Relaxed structures: P-6m2 WC(10-10) on Pm-3m LaPd3(100)

2 cells of WC(10-10) on 1 of LaPd3(100), with [1-21-3] along [010]; the film is strained by +4.4% and +1.8% in the plane and −1.9% along its normal. The learned potential PET-MAD placed the film on the substrate, for up to three pairs of terminations. DFT then relaxed up to 6 Å on each side of the interface, with the rest of the substrate held and the rest of the film rigid, and the same atoms of each slab alone.

The interface (10 C, 3 La, 9 Pd and 10 W atoms), relaxed in r2SCAN+rVV10:
32
Lattice="4.1837 0 0 0 4.1837 0 0 0 35.84" pbc="T T F"
La 0 0.001 6.511
Pd 2.091 2.087 6.894
Pd 0.001 2.091 8.716
Pd 2.091 4.181 8.715
Pd 2.089 2.091 10.83
La 4.179 4.182 10.846
Pd 2.089 0 12.916
Pd 4.181 2.092 12.916
La 4.181 0 14.977
Pd 2.09 2.093 15.009
Pd 2.09 0.004 17.128
Pd 4.182 2.095 17.128
C 3.133 1.057 18.83
C 1.05 3.14 18.83
W 1.046 1.053 19.529
W 3.137 3.144 19.529
C 0 0.007 21.19
C 2.092 2.099 21.197
W 2.092 0.007 22.023
W 0 2.099 22.023
C 3.139 1.052 23.686
C 1.047 3.144 23.686
W 1.045 1.054 24.503
W 3.137 3.146 24.503
C 4.179 0.006 26.151
C 2.087 2.098 26.151
W 2.089 0.01 26.989
W 4.181 2.102 26.989
C 3.134 1.056 28.69
C 1.042 3.148 28.69
W 1.043 1.056 29.351
W 3.135 3.148 29.351

The strained slab of P-6m2 WC(10-10) alone (10 C and 10 W atoms), relaxed in r2SCAN+rVV10:
20
Lattice="4.1837 0 0 0 4.1837 0 0 0 24" pbc="T T F"
C 3.135 1.06 6.814
C 1.043 3.152 6.814
W 1.042 1.059 7.37
W 3.134 3.151 7.37
C 4.179 0.012 9.069
C 2.088 2.104 9.069
W 2.089 0.013 9.868
W 4.181 2.105 9.868
C 3.135 1.058 11.531
C 1.043 3.15 11.531
W 1.041 1.06 12.349
W 3.133 3.152 12.349
C 4.176 0.013 13.997
C 2.084 2.104 13.997
W 2.086 0.016 14.835
W 4.177 2.108 14.835
C 3.13 1.062 16.535
C 1.038 3.154 16.535
W 1.039 1.063 17.197
W 3.131 3.154 17.197

The interface (10 C, 3 La, 9 Pd and 10 W atoms), relaxed in r2SCAN+rVV10:
32
Lattice="4.1837 0 0 0 4.1837 0 0 0 36" pbc="T T F"
Pd 2.089 4.179 6.549
Pd 4.179 2.089 6.55
La 0 4.183 8.468
Pd 2.09 2.09 8.571
Pd 0.002 2.092 10.63
Pd 2.091 4.183 10.628
La 4.181 0.003 12.641
Pd 2.09 2.094 12.708
Pd 2.085 0.005 14.799
Pd 4.178 2.098 14.799
La 4.173 0.009 16.755
Pd 2.079 2.103 17.099
C 1.06 1.088 18.967
C 3.095 3.123 18.967
W 3.107 1.076 19.679
W 1.049 3.135 19.679
C 2.077 0.014 21.335
C 4.169 2.106 21.335
W 2.077 2.106 22.148
W 4.169 0.014 22.156
C 1.032 1.059 23.815
C 3.124 3.151 23.815
W 3.122 1.061 24.632
W 1.03 3.153 24.632
C 2.073 0.013 26.28
C 4.165 2.105 26.28
W 4.167 0.017 27.118
W 2.075 2.108 27.118
C 1.027 1.063 28.819
C 3.119 3.154 28.819
W 3.12 1.063 29.48
W 1.028 3.155 29.48

The slab of Pm-3m LaPd3(100) alone (3 La and 9 Pd atoms), relaxed in r2SCAN+rVV10:
12
Lattice="4.1837 0 0 0 4.1837 0 0 0 24" pbc="T T F"
Pd 4.179 2.089 6.77
Pd 2.089 4.179 6.769
La 0 4.183 8.688
Pd 2.09 2.09 8.791
Pd 0.002 2.092 10.85
Pd 2.091 4.183 10.848
Pd 2.093 2.091 12.903
La 0.001 4.183 12.887
Pd 0.002 2.091 14.986
Pd 2.094 4.183 14.986
Pd 2.095 2.091 16.776
La 0.002 0.001 17.164
